Relaxed structures: BaYCo4P4

One point defect at a time was put into BaYCo4P4: Y vacancy; N interstitial. The perfect cell has 40 atoms. Its lattice was held, and the atoms relaxed.

BaYCo4P4 (P4/mmm), relaxed in r2SCAN:
{"group": "P4/mmm", "cell": {"a": 3.734, "c": 11.154}, "sites": [["Ba", "1a", 0, 0, 0], ["Co", "4i", 0, 0.5, 0.2835], ["P", "2g", 0, 0, 0.3899], ["P", "2h", 0.5, 0.5, 0.1778], ["Y", "1d", 0.5, 0.5, 0.5]]}

A neutral Y vacancy in BaYCo4P4 (P4/mmm), 40-atom cell, spin-polarized, relaxed in r2SCAN:
{"group": "I4/mmm", "cell": {"a": 7.467, "c": 22.309}, "sites": [["Ba", "8f", 0.25, 0.25, 0.25], ["Co", "16n", 0, 0.2488, 0.3923], ["Co", "16n", 0, 0.2508, 0.1071], ["P", "4e", 0, 0, 0.1588], ["P", "4e", 0, 0, 0.3398], ["P", "8g", 0, 0.5, 0.1592], ["P", "16m", 0.2478, 0.2478, 0.4436], ["Y", "2a", 0, 0, 0], ["Y", "4c", 0, 0.5, 0]]}

A neutral Y vacancy in BaYCo4P4 (P4/mmm), 40-atom cell, spin-polarized, relaxed in PBEsol:
{"group": "I4/mmm", "cell": {"a": 7.43, "c": 21.915}, "sites": [["Ba", "8f", 0.25, 0.25, 0.25], ["Co", "16n", 0, 0.2495, 0.392], ["Co", "16n", 0, 0.2501, 0.1078], ["P", "4e", 0, 0, 0.1612], ["P", "4e", 0, 0, 0.3377], ["P", "8g", 0, 0.5, 0.1617], ["P", "16m", 0.2477, 0.2477, 0.4458], ["Y", "2a", 0, 0, 0], ["Y", "4c", 0, 0.5, 0]]}

A neutral N interstitial in BaYCo4P4 (P4/mmm), 40-atom cell, spin-polarized, relaxed in r2SCAN:
{"group": "I4/mmm", "cell": {"a": 7.467, "c": 22.309}, "sites": [["Ba", "8h", 0.2416, 0.2416, 0.5], ["Co", "16n", 0, 0.2447, 0.1374], ["Co", "16n", 0, 0.2528, 0.3585], ["N", "2a", 0, 0, 0], ["P", "4e", 0, 0, 0.0815], ["P", "4e", 0, 0, 0.4089], ["P", "8g", 0, 0.5, 0.0885], ["P", "16m", 0.2474, 0.2474, 0.1904], ["Y", "4d", 0, 0.5, 0.25], ["Y", "4e", 0, 0, 0.2509]]}

A neutral N interstitial in BaYCo4P4 (P4/mmm), 40-atom cell, spin-polarized, relaxed in PBEsol:
{"group": "I4/mmm", "cell": {"a": 7.43, "c": 21.915}, "sites": [["Ba", "8h", 0.2415, 0.2415, 0.5], ["Co", "16n", 0, 0.2464, 0.1385], ["Co", "16n", 0, 0.2512, 0.3588], ["N", "2a", 0, 0, 0], ["P", "4e", 0, 0, 0.0814], ["P", "4e", 0, 0, 0.4112], ["P", "8g", 0, 0.5, 0.0869], ["P", "16m", 0.2482, 0.2482, 0.194], ["Y", "4d", 0, 0.5, 0.25], ["Y", "4e", 0, 0, 0.2507]]}
